Relaxed surfaces of Zr3P (I-4)

Miller indices refer to the conventional cell with roughly a = 10.9 Å, c = 5.3 Å. A slab's termination, or an adsorbate's site, needn't be the most stable one. Unless it was free, the lattice is the bulk crystal's, which may come from another functional.

A (312) slab (20 P and 60 Zr atoms), relaxed in r2SCAN with the first 27 atoms held:
80
Lattice="8.1606 0 0 -3.4911 18.43 0 0 0 24.6768" pbc="T T F"
P -0.166 10.435 10.641
Zr 0.761 18.346 10.688
Zr 1.178 0.582 10.845
Zr 0.486 13.058 10.753
Zr 3.051 7.895 11.721
Zr 3.277 13.26 11.775
Zr 4.288 16.588 11.785
Zr 3.476 2.62 11.936
Zr -0.07 8.002 11.93
P 5.607 6.774 12.048
P 4.217 10.54 11.996
Zr 6.524 4.235 12.236
P -1.193 16.946 12.317
Zr 6.561 1.093 12.442
Zr -1.87 14.219 12.358
Zr 1.227 15.756 12.538
P 0.707 2.6 12.752
Zr 1.633 10.511 12.798
Zr 1.359 5.224 12.863
Zr -1.441 11.177 12.956
Zr 3.924 0.06 13.832
Zr 4.149 5.425 13.885
Zr 5.161 8.754 13.896
Zr 0.803 0.167 14.041
Zr 0.858 13.216 14.047
P 5.09 2.705 14.106
P 2.989 17.369 14.159
Zr 4.995 5.097 7.568
Zr 5.016 10.492 7.682
Zr -2.032 13.746 7.708
Zr 1.581 5.287 7.837
P 5.958 7.84 7.816
P -0.731 4.014 7.932
Zr 1.782 18.319 7.881
Zr 0.045 1.466 7.976
Zr -0.107 11.477 8.147
P 0.557 14.141 8.228
Zr 4.722 16.809 8.374
Zr 3.072 13.108 8.465
P -1.155 18.293 8.487
Zr 3.401 7.611 8.586
Zr 3.086 2.41 8.814
Zr 0.299 8.378 8.759
Zr 2.2 15.763 9.607
Zr 5.876 2.673 9.699
Zr 6.889 6.018 9.663
Zr 2.621 10.482 9.803
Zr -0.923 15.91 9.765
P 6.851 0.011 9.915
P 4.776 14.606 9.957
Zr 5.64 12.037 10.134
Zr 0.765 3.608 10.236
P 1.444 6.356 10.225
Zr 5.687 8.966 10.315
Zr 3.86 5.138 10.396
Zr -1.006 6.427 14.425
P -0.291 9.195 14.383
Zr 3.928 14.83 14.386
Zr 3.932 11.728 14.552
Zr 2.064 7.926 14.69
P -1.875 13.151 14.834
Zr -1.251 15.79 14.932
Zr 2.514 2.669 15.056
Zr -0.539 3.337 15.072
Zr 6.012 0.91 15.915
Zr 1.312 10.747 15.923
Zr 1.579 16.014 15.926
Zr 1.693 5.334 16.095
P 3.82 9.509 16.14
Zr -1.915 10.715 16.208
P 2.33 13.31 16.269
P 0.509 1.246 16.449
Zr 4.991 3.927 16.524
Zr 4.916 7.095 16.468
Zr 4.526 16.973 16.49
Zr -0.694 18.333 16.58
Zr -0.228 8.075 16.793
P -0.986 5.443 16.897
Zr -0.284 13.467 16.949
Zr 4.832 13.652 16.929
